Relaxed structures: I4/mcm Ta2Ni(110) on I41/amd ZrSiO4(110)

4 cells of Ta2Ni(110) on 3 of ZrSiO4(110), with [001] along [1-10]; the film is strained by +3.0% and −3.3% in the plane and −0.2% along its normal. The learned potential PET-MAD placed the film on the substrate, for up to three pairs of terminations. DFT then relaxed up to 6 Å on each side of the interface, with the rest of the substrate held and the rest of the film rigid, and the same atoms of each slab alone.

The strained slab of I4/mcm Ta2Ni(110) alone (24 Ni and 48 Ta atoms), relaxed in r2SCAN+rVV10:
72
Lattice="-7.8639 5.0422 0 -0.9175 -10.0844 0 0 0 25.6" pbc="T T F"
Ta -2.794 -8.056 7.16
Ta -1.271 -5.705 7.16
Ta -6.729 -5.534 7.159
Ta -5.204 -3.187 7.159
Ta -2.338 -3.013 7.159
Ta -0.813 -0.666 7.159
Ta -6.267 -0.493 7.16
Ta -4.744 1.859 7.16
Ta -3.999 -5.619 8.19
Ta -7.931 -3.099 8.19
Ta -3.541 -0.578 8.19
Ta -7.472 1.944 8.19
Ni -1.804 -4.359 9.223
Ni -3.77 -3.099 9.229
Ni -5.736 -1.838 9.223
Ni -7.702 -0.577 9.228
Ni -1.345 0.682 9.223
Ni -3.311 1.944 9.228
Ni -5.277 3.204 9.223
Ni -7.243 4.465 9.229
Ta -2.033 -6.88 9.957
Ta -5.965 -4.359 9.957
Ta -1.575 -1.838 9.957
Ta -5.506 0.683 9.957
Ta -4.762 -6.812 11.39
Ta -3.236 -4.428 11.388
Ta -8.694 -4.29 11.39
Ta -7.168 -1.907 11.388
Ta -4.303 -1.769 11.39
Ta -2.777 0.614 11.388
Ta -8.236 0.752 11.39
Ta -6.71 3.135 11.388
Ta -2.032 -6.88 12.765
Ta -5.964 -4.359 12.765
Ta -1.573 -1.838 12.765
Ta -5.505 0.683 12.765
Ni -1.805 -4.359 13.555
Ni -3.771 -3.1 13.556
Ni -5.737 -1.838 13.555
Ni -7.703 -0.579 13.556
Ni -1.346 0.683 13.555
Ni -3.312 1.942 13.556
Ni -5.278 3.204 13.555
Ni -7.244 4.463 13.556
Ta -3.998 -5.618 14.322
Ta -7.93 -3.097 14.322
Ta -3.539 -0.576 14.322
Ta -7.471 1.945 14.322
Ta -2.794 -8.062 15.698
Ta -1.278 -5.698 15.693
Ta -6.726 -5.541 15.698
Ta -5.21 -3.177 15.693
Ta -2.335 -3.02 15.698
Ta -0.819 -0.656 15.693
Ta -6.267 -0.499 15.698
Ta -4.751 1.865 15.693
Ta -4 -5.618 17.026
Ta -7.932 -3.097 17.026
Ta -3.542 -0.576 17.026
Ta -7.474 1.945 17.026
Ni -1.806 -4.357 17.895
Ni -3.77 -3.095 17.896
Ni -5.738 -1.836 17.895
Ni -7.702 -0.574 17.896
Ni -1.347 0.685 17.895
Ni -3.311 1.948 17.896
Ni -5.279 3.206 17.895
Ni -7.243 4.469 17.896
Ta -2.032 -6.876 18.38
Ta -5.964 -4.355 18.38
Ta -1.573 -1.834 18.38
Ta -5.505 0.687 18.38

The interface (24 Ni, 96 O, 24 Si, 48 Ta and 24 Zr atoms), relaxed in r2SCAN+rVV10:
216
Lattice="-7.8639 5.0422 0 -0.9175 -10.0844 0 0 0 44.8" pbc="T T F"
O -2.27 -8.991 6.875
O -1.866 -6.146 6.861
O -4.586 -3.949 6.875
O -4.182 -1.104 6.861
O -6.901 1.093 6.875
O -6.497 3.938 6.861
Si -2.075 -7.565 7.663
Si -4.39 -2.522 7.663
Si -6.706 2.52 7.663
Zr -6.01 -5.044 7.906
Zr -0.462 -5.044 7.906
Zr -2.777 -0.002 7.906
O -3.428 -7.848 8.606
O -0.733 -7.268 8.62
O -5.744 -2.806 8.606
O -3.048 -2.226 8.62
O -8.059 2.237 8.606
O -5.364 2.816 8.62
O -4.563 -5.456 9.315
O -7.46 -4.624 9.306
O -1.912 -4.624 9.306
O -6.878 -0.414 9.315
O -1.33 -0.414 9.315
O -4.227 0.418 9.306
Zr -7.165 -2.52 10.135
Zr -1.617 -2.52 10.135
Zr -3.932 2.522 10.135
Si -3.234 -5.042 10.162
Si -5.55 0.001 10.162
Si -0.001 0.001 10.162
O -1.053 -8.723 11.023
O -3.094 -6.405 11.018
O -3.369 -3.68 11.023
O -5.409 -1.363 11.018
O -5.684 1.362 11.023
O -7.724 3.679 11.018
O -5.868 -6.407 11.617
O -6.145 -3.678 11.615
O -0.597 -3.678 11.615
O -8.183 -1.365 11.617
O -2.635 -1.365 11.617
O -2.912 1.364 11.615
Zr -2.075 -7.563 12.483
Si -6.007 -5.042 12.483
Si -0.459 -5.042 12.483
Zr -4.391 -2.521 12.483
Si -2.774 0 12.483
Zr -6.706 2.521 12.483
O -7.311 -5.481 13.344
O -1.763 -5.481 13.344
O -4.703 -4.604 13.344
O -4.078 -0.438 13.344
O -7.018 0.438 13.344
O -1.47 0.438 13.344
O -3.545 -7.125 13.957
O -8.469 -2.959 13.957
O -2.921 -2.96 13.957
O -5.861 -2.083 13.957
O -0.312 -2.083 13.957
O -5.236 2.083 13.957
Zr -3.233 -5.042 14.818
Si -7.165 -2.521 14.818
Si -1.616 -2.521 14.818
Zr -5.548 0 14.818
Zr 0 0 14.818
Si -3.932 2.521 14.818
O -4.995 -6.195 15.68
O -7.019 -3.889 15.68
O -1.471 -3.889 15.68
O -7.311 -1.153 15.68
O -1.762 -1.153 15.68
O -3.786 1.153 15.68
O -1.929 -8.932 16.292
O -2.221 -6.195 16.292
O -4.245 -3.889 16.292
O -4.537 -1.153 16.292
O -6.56 1.153 16.292
O -6.852 3.889 16.292
Si -2.075 -7.563 17.154
Zr -6.007 -5.042 17.154
Zr -0.459 -5.042 17.154
Si -4.391 -2.521 17.154
Zr -2.774 0 17.154
Si -6.706 2.521 17.154
O -3.38 -8.002 18.015
O -0.771 -7.125 18.015
O -5.695 -2.959 18.015
O -3.086 -2.083 18.015
O -8.01 2.083 18.015
O -5.402 2.959 18.015
O -4.537 -5.481 18.628
O -7.477 -4.604 18.628
O -1.929 -4.604 18.628
O -6.853 -0.438 18.628
O -1.304 -0.438 18.628
O -4.244 0.438 18.628
Si -3.233 -5.042 19.489
Zr -7.165 -2.521 19.489
Zr -1.616 -2.521 19.489
Si -5.548 0 19.489
Si 0 0 19.489
Zr -3.932 2.521 19.489
O -3.079 -6.413 20.345
O -3.384 -3.671 20.345
O -5.698 1.369 20.34
O -1.066 -8.719 20.352
O -5.396 -1.365 20.354
O -7.721 3.679 20.35
O -5.841 -6.393 20.941
O -6.163 -3.665 20.988
O -0.634 -3.687 20.951
O -8.176 -1.373 20.991
O -2.618 -1.371 20.991
O -2.928 1.365 20.978
Zr -2.081 -7.558 21.832
Si -5.973 -5.04 21.828
Si -0.495 -5.041 21.84
Zr -4.372 -2.52 21.843
Si -2.777 0.001 21.848
Zr -6.714 2.516 21.791
O -7.249 -5.529 22.706
O -1.784 -5.5 22.709
O -4.678 -4.575 22.688
O -4.066 -0.447 22.719
O -7.057 0.482 22.683
O -1.482 0.451 22.711
O -5.272 2.106 23.242
O -3.534 -7.12 23.303
O -8.442 -3.067 23.298
O -0.274 -2.139 23.303
O -5.871 -1.975 23.28
O -2.934 -2.965 23.373
Si -4.892 -7.497 24.107
Si -7.161 -2.502 24.129
Zr -5.601 0.022 24.102
Zr -7.824 5.016 24.069
Zr -3.258 -5.047 24.25
Si -1.571 -2.602 24.197
O -7.582 -1.118 24.851
O -3.89 1.169 24.921
O -5.007 -6.146 24.989
O -6.672 -3.798 24.959
O -1.656 -1.156 24.966
O -1.479 -3.985 25.055
Ta -1.026 -6.046 26.474
Ta -5.346 -3.538 26.555
Ta -0.901 -0.883 26.833
Ta -4.6 1.333 26.808
Ni -5.387 -6.112 27.143
Ni -1.415 -8.515 27.196
Ni -3.295 -7.221 27.212
Ni -1.027 -3.555 27.196
Ni -4.98 -1.094 27.2
Ni -6.812 0.335 27.242
Ni -7.437 -4.872 27.255
Ni -3.072 -2.34 27.298
Ta -3.219 -4.802 28.038
Ta -6.677 2.765 28.066
Ta -7.129 -2.26 28.172
Ta -2.744 0.26 28.304
Ta -4.857 -7.362 29.436
Ta -1.98 -7.243 29.406
Ta -0.472 -4.855 29.392
Ta -5.9 -4.76 29.377
Ta -4.4 -2.37 29.431
Ta -1.508 -2.232 29.447
Ta -0.903 -9.909 29.496
Ta -5.469 0.31 29.502
Ta -3.188 -4.806 30.82
Ta -6.658 2.762 30.843
Ta -7.123 -2.28 30.852
Ta -2.729 0.245 30.919
Ni -1.453 -8.582 31.635
Ni -3.419 -7.32 31.634
Ni -5.385 -6.06 31.635
Ni -7.351 -4.799 31.634
Ni -0.994 -3.539 31.635
Ni -2.96 -2.278 31.634
Ni -4.926 -1.018 31.635
Ni -6.892 0.243 31.634
Ta -1.221 -6.059 32.425
Ta -5.153 -3.538 32.425
Ta -0.762 -1.016 32.425
Ta -4.694 1.505 32.425
Ta -2.894 -8.665 33.769
Ta -6.826 -6.144 33.769
Ta -3.942 -5.976 33.77
Ta -2.435 -3.623 33.769
Ta -7.874 -3.455 33.77
Ta -6.367 -1.102 33.769
Ta -3.484 -0.933 33.77
Ta -7.416 1.588 33.77
Ta -1.222 -6.057 35.207
Ta -5.153 -3.536 35.207
Ta -0.763 -1.015 35.207
Ta -4.695 1.506 35.207
Ni -1.451 -8.582 35.919
Ni -3.416 -7.319 35.92
Ni -5.383 -6.061 35.919
Ni -7.348 -4.798 35.92
Ni -0.993 -3.539 35.919
Ni -2.957 -2.277 35.92
Ni -4.925 -1.018 35.919
Ni -6.889 0.244 35.92
Ta -3.186 -4.795 36.931
Ta -7.118 -2.274 36.931
Ta -2.727 0.247 36.931
Ta -6.659 2.769 36.931
Ta -0.943 -9.948 37.965
Ta -4.875 -7.427 37.965
Ta -1.96 -7.21 37.962
Ta -0.484 -4.905 37.965
Ta -5.891 -4.689 37.962
Ta -4.416 -2.384 37.965
Ta -1.501 -2.168 37.962
Ta -5.433 0.353 37.962

The strained slab of I4/mcm Ta2Ni(110) alone (24 Ni and 48 Ta atoms), relaxed in r2SCAN+rVV10:
72
Lattice="-7.8639 5.0422 0 -0.9175 -10.0844 0 0 0 25.6" pbc="T T F"
Ta -1.236 -6.034 7.155
Ta -5.169 -3.513 7.155
Ta -0.778 -0.992 7.155
Ta -4.71 1.53 7.155
Ni -1.465 -8.554 7.672
Ni -3.431 -7.293 7.655
Ni -5.397 -6.033 7.672
Ni -7.363 -4.772 7.655
Ni -1.007 -3.512 7.672
Ni -2.973 -2.251 7.655
Ni -4.938 -0.991 7.672
Ni -6.905 0.27 7.655
Ta -3.202 -4.772 8.522
Ta -7.134 -2.251 8.522
Ta -2.743 0.271 8.522
Ta -6.675 2.792 8.522
Ta -0.935 -9.89 9.859
Ta -4.867 -7.369 9.86
Ta -1.996 -7.218 9.86
Ta -0.476 -4.848 9.86
Ta -5.928 -4.697 9.86
Ta -4.408 -2.327 9.859
Ta -1.537 -2.176 9.86
Ta -5.469 0.345 9.86
Ta -3.202 -4.773 11.267
Ta -7.134 -2.252 11.267
Ta -2.743 0.269 11.267
Ta -6.675 2.79 11.267
Ni -1.466 -8.555 12.05
Ni -3.432 -7.293 12.048
Ni -5.398 -6.034 12.05
Ni -7.364 -4.772 12.048
Ni -1.007 -3.513 12.05
Ni -2.973 -2.251 12.048
Ni -4.939 -0.991 12.05
Ni -6.905 0.27 12.048
Ta -1.234 -6.032 12.839
Ta -5.166 -3.511 12.839
Ta -0.775 -0.99 12.839
Ta -4.707 1.532 12.839
Ta -2.907 -8.638 14.184
Ta -6.839 -6.117 14.184
Ta -3.956 -5.949 14.185
Ta -2.448 -3.596 14.184
Ta -7.888 -3.428 14.185
Ta -6.38 -1.075 14.184
Ta -3.497 -0.907 14.185
Ta -7.429 1.614 14.185
Ta -1.235 -6.03 15.621
Ta -5.166 -3.509 15.621
Ta -0.776 -0.988 15.621
Ta -4.708 1.533 15.621
Ni -1.464 -8.555 16.333
Ni -3.429 -7.292 16.334
Ni -5.396 -6.034 16.333
Ni -7.361 -4.771 16.334
Ni -1.006 -3.513 16.333
Ni -2.971 -2.25 16.334
Ni -4.938 -0.992 16.333
Ni -6.903 0.271 16.334
Ta -3.199 -4.768 17.345
Ta -7.131 -2.247 17.345
Ta -2.74 0.274 17.345
Ta -6.672 2.795 17.345
Ta -0.956 -9.921 18.38
Ta -4.888 -7.4 18.38
Ta -1.973 -7.183 18.377
Ta -0.497 -4.879 18.38
Ta -5.905 -4.662 18.377
Ta -4.429 -2.358 18.38
Ta -1.514 -2.141 18.377
Ta -5.446 0.38 18.377

The interface (24 Ni, 96 O, 24 Si, 48 Ta and 24 Zr atoms), relaxed in r2SCAN+rVV10:
216
Lattice="-7.8639 5.0422 0 -0.9175 -10.0844 0 0 0 44.8" pbc="T T F"
O -2.27 -8.991 6.622
O -1.866 -6.146 6.607
O -4.586 -3.949 6.622
O -4.182 -1.104 6.607
O -6.901 1.093 6.622
O -6.497 3.938 6.607
Si -2.075 -7.565 7.41
Si -4.39 -2.522 7.41
Si -6.706 2.52 7.41
Zr -6.01 -5.044 7.653
Zr -0.462 -5.044 7.653
Zr -2.777 -0.002 7.653
O -3.428 -7.848 8.352
O -0.733 -7.268 8.367
O -5.744 -2.806 8.352
O -3.048 -2.226 8.367
O -8.059 2.237 8.352
O -5.364 2.816 8.367
O -4.563 -5.456 9.062
O -7.46 -4.624 9.053
O -1.912 -4.624 9.053
O -6.878 -0.414 9.062
O -1.33 -0.414 9.062
O -4.227 0.418 9.053
Si -3.234 -5.042 9.909
Zr -7.165 -2.52 9.882
Zr -1.617 -2.52 9.882
Si -5.55 0.001 9.909
Si -0.001 0.001 9.909
Zr -3.932 2.522 9.882
O -1.053 -8.723 10.769
O -3.094 -6.405 10.764
O -3.369 -3.68 10.769
O -5.409 -1.363 10.764
O -5.684 1.362 10.769
O -7.724 3.679 10.764
O -5.868 -6.407 11.364
O -6.145 -3.678 11.362
O -0.597 -3.678 11.362
O -8.183 -1.365 11.364
O -2.635 -1.365 11.364
O -2.912 1.364 11.362
Zr -2.075 -7.563 12.23
Si -6.007 -5.042 12.23
Si -0.459 -5.042 12.23
Zr -4.391 -2.521 12.23
Si -2.774 0 12.23
Zr -6.706 2.521 12.23
O -7.311 -5.481 13.091
O -1.763 -5.481 13.091
O -4.703 -4.604 13.091
O -4.078 -0.438 13.091
O -7.018 0.438 13.091
O -1.47 0.438 13.091
O -3.545 -7.125 13.704
O -8.469 -2.959 13.704
O -2.921 -2.96 13.704
O -5.861 -2.083 13.704
O -0.312 -2.083 13.704
O -5.236 2.083 13.704
Zr -3.233 -5.042 14.565
Si -7.165 -2.521 14.565
Si -1.616 -2.521 14.565
Zr -5.548 0 14.565
Zr 0 0 14.565
Si -3.932 2.521 14.565
O -4.995 -6.195 15.426
O -7.019 -3.889 15.426
O -1.471 -3.889 15.426
O -7.311 -1.153 15.426
O -1.762 -1.153 15.426
O -3.786 1.153 15.426
O -1.929 -8.932 16.039
O -2.221 -6.195 16.039
O -4.245 -3.889 16.039
O -4.537 -1.153 16.039
O -6.56 1.153 16.039
O -6.852 3.889 16.039
Si -2.075 -7.563 16.9
Zr -6.007 -5.042 16.9
Zr -0.459 -5.042 16.9
Si -4.391 -2.521 16.9
Zr -2.774 0 16.9
Si -6.706 2.521 16.9
O -3.38 -8.002 17.762
O -0.771 -7.125 17.762
O -5.695 -2.959 17.762
O -3.086 -2.083 17.762
O -8.01 2.083 17.762
O -5.402 2.959 17.762
O -4.537 -5.481 18.374
O -7.477 -4.604 18.374
O -1.929 -4.604 18.374
O -6.853 -0.438 18.374
O -1.304 -0.438 18.374
O -4.244 0.438 18.374
Si -3.233 -5.042 19.236
Zr -7.165 -2.521 19.236
Zr -1.616 -2.521 19.236
Si -5.548 0 19.236
Si 0 0 19.236
Zr -3.932 2.521 19.236
O -1.064 -8.707 20.083
O -3.083 -6.403 20.099
O -3.38 -3.672 20.091
O -5.397 -1.365 20.1
O -5.702 1.358 20.112
O -7.717 3.671 20.1
O -5.828 -6.425 20.717
O -6.167 -3.682 20.706
O -0.616 -3.666 20.735
O -8.171 -1.351 20.717
O -2.631 -1.359 20.704
O -2.937 1.367 20.703
Zr -2.087 -7.558 21.565
Si -5.996 -5.05 21.561
Si -0.468 -5.036 21.59
Zr -4.38 -2.516 21.566
Si -2.763 0.007 21.57
Zr -6.704 2.511 21.595
O -7.309 -5.544 22.383
O -4.708 -4.569 22.422
O -1.431 0.463 22.372
O -1.749 -5.494 22.472
O -4.019 -0.438 22.488
O -7.067 0.466 22.494
O -2.911 -2.954 23.029
O -5.86 -2.027 23.01
O -3.539 -7.164 23.056
O -8.507 -2.91 23.053
O -5.235 2.062 23.126
O -0.275 -2.119 23.152
Zr -8.754 -5.009 23.82
Zr -3.233 -5.042 23.869
Si -7.139 -2.555 23.877
Zr -5.551 -0.011 23.877
Si -4.841 -7.53 23.981
Si -1.665 -2.445 23.958
O -6.906 -4.031 24.476
O -1.859 -0.989 24.639
O -4.945 -6.076 24.696
O -7.262 -1.249 24.849
O -1.695 -3.767 24.945
O -3.78 1.266 24.972
Ni -1.653 -7.777 26.238
Ni -3.384 -6.156 26.324
Ni -7.535 -4.042 26.326
Ni -3.059 -1.296 26.336
Ni -0.895 -0.186 26.296
Ni -5.139 0.031 26.32
Ni -5.492 -5.214 26.415
Ni -7.294 1.31 26.377
Ta -2.57 -3.765 26.868
Ta -7.212 -1.36 26.963
Ta -2.951 1.334 26.954
Ta -6.715 3.58 27.13
Ta -1.023 -8.997 28.428
Ta -2.049 -6.33 28.386
Ta -6.013 -3.785 28.42
Ta -4.469 -1.435 28.372
Ta -4.94 -6.466 28.496
Ta -1.607 -1.355 28.494
Ta -5.523 1.251 28.506
Ta -0.476 -3.971 28.627
Ta -3.26 -3.854 29.728
Ta -7.195 -1.373 29.796
Ta -2.799 1.179 29.795
Ta -6.744 3.693 29.831
Ni -1.528 -7.65 30.601
Ni -3.476 -6.372 30.595
Ni -5.447 -5.111 30.588
Ni -7.43 -3.873 30.591
Ni -3.044 -1.358 30.586
Ni -4.996 -0.105 30.594
Ni -1.075 -2.611 30.657
Ni -6.942 1.171 30.667
Ta -1.296 -5.13 31.396
Ta -5.228 -2.609 31.396
Ta -0.837 -0.088 31.396
Ta -4.769 2.433 31.396
Ta -2.963 -7.727 32.781
Ta -6.895 -5.206 32.781
Ta -4.023 -5.058 32.783
Ta -2.504 -2.685 32.781
Ta -7.955 -2.537 32.783
Ta -6.436 -0.164 32.781
Ta -3.564 -0.016 32.783
Ta -7.496 2.505 32.783
Ta -1.294 -5.129 34.134
Ta -5.226 -2.608 34.134
Ta -0.836 -0.087 34.134
Ta -4.768 2.434 34.134
Ni -1.525 -7.655 34.955
Ni -3.489 -6.393 34.955
Ni -5.457 -5.134 34.955
Ni -7.421 -3.872 34.955
Ni -1.066 -2.613 34.955
Ni -3.03 -1.351 34.955
Ni -4.998 -0.092 34.955
Ni -6.962 1.17 34.955
Ta -3.263 -3.871 35.703
Ta -7.195 -1.35 35.703
Ta -2.804 1.171 35.703
Ta -6.736 3.692 35.703
Ta -0.976 -8.964 37.104
Ta -4.908 -6.443 37.104
Ta -2.071 -6.347 37.105
Ta -0.517 -3.922 37.104
Ta -6.003 -3.826 37.105
Ta -4.449 -1.401 37.104
Ta -1.613 -1.305 37.105
Ta -5.545 1.216 37.105
Ta -3.26 -3.875 38.257
Ta -7.192 -1.354 38.257
Ta -2.802 1.167 38.257
Ta -6.734 3.688 38.257

The strained slab of I4/mcm Ta2Ni(110) alone (24 Ni and 48 Ta atoms), relaxed in r2SCAN+rVV10:
72
Lattice="-7.8639 5.0422 0 -0.9175 -10.0844 0 0 0 25.6" pbc="T T F"
Ni -1.065 -7.537 6.847
Ni -4.995 -5.015 6.845
Ni -0.605 -2.494 6.846
Ni -4.539 0.026 6.844
Ni -3.031 -6.278 6.855
Ni -6.963 -3.755 6.853
Ni -2.572 -1.235 6.853
Ni -6.504 1.287 6.854
Ta -2.799 -3.756 7.583
Ta -6.728 -1.236 7.583
Ta -2.343 1.284 7.583
Ta -6.271 3.808 7.583
Ta -4.466 -6.348 8.945
Ta -1.592 -6.208 8.944
Ta -8.398 -3.827 8.945
Ta -5.524 -3.687 8.944
Ta -4.007 -1.305 8.945
Ta -1.133 -1.166 8.944
Ta -7.939 1.215 8.945
Ta -5.066 1.355 8.944
Ta -2.799 -3.757 10.283
Ta -6.731 -1.236 10.283
Ta -2.341 1.285 10.283
Ta -6.272 3.807 10.283
Ni -1.063 -7.538 11.082
Ni -3.029 -6.277 11.081
Ni -4.995 -5.017 11.082
Ni -6.96 -3.756 11.081
Ni -0.604 -2.496 11.082
Ni -2.57 -1.235 11.081
Ni -4.536 0.025 11.082
Ni -6.502 1.286 11.081
Ta -0.833 -5.017 11.867
Ta -4.765 -2.496 11.867
Ta -0.374 0.025 11.867
Ta -4.306 2.546 11.867
Ta -2.5 -7.614 13.251
Ta -6.432 -5.093 13.251
Ta -3.56 -4.945 13.253
Ta -2.041 -2.571 13.251
Ta -7.492 -2.424 13.253
Ta -5.973 -0.05 13.251
Ta -3.101 0.097 13.253
Ta -7.033 2.618 13.253
Ta -0.832 -5.016 14.604
Ta -4.764 -2.494 14.604
Ta -0.373 0.027 14.604
Ta -4.305 2.548 14.604
Ni -1.062 -7.542 15.425
Ni -3.026 -6.28 15.425
Ni -4.994 -5.021 15.425
Ni -6.958 -3.759 15.425
Ni -0.604 -2.5 15.425
Ni -2.567 -1.238 15.425
Ni -4.535 0.021 15.425
Ni -6.499 1.283 15.425
Ta -2.8 -3.758 16.173
Ta -6.732 -1.237 16.173
Ta -2.341 1.284 16.173
Ta -6.273 3.806 16.173
Ta -4.445 -6.33 17.574
Ta -1.609 -6.233 17.575
Ta -8.377 -3.809 17.574
Ta -5.54 -3.712 17.575
Ta -3.986 -1.288 17.574
Ta -1.15 -1.191 17.575
Ta -7.918 1.234 17.574
Ta -5.082 1.33 17.575
Ta -2.798 -3.762 18.727
Ta -6.73 -1.241 18.727
Ta -2.339 1.28 18.727
Ta -6.271 3.801 18.727
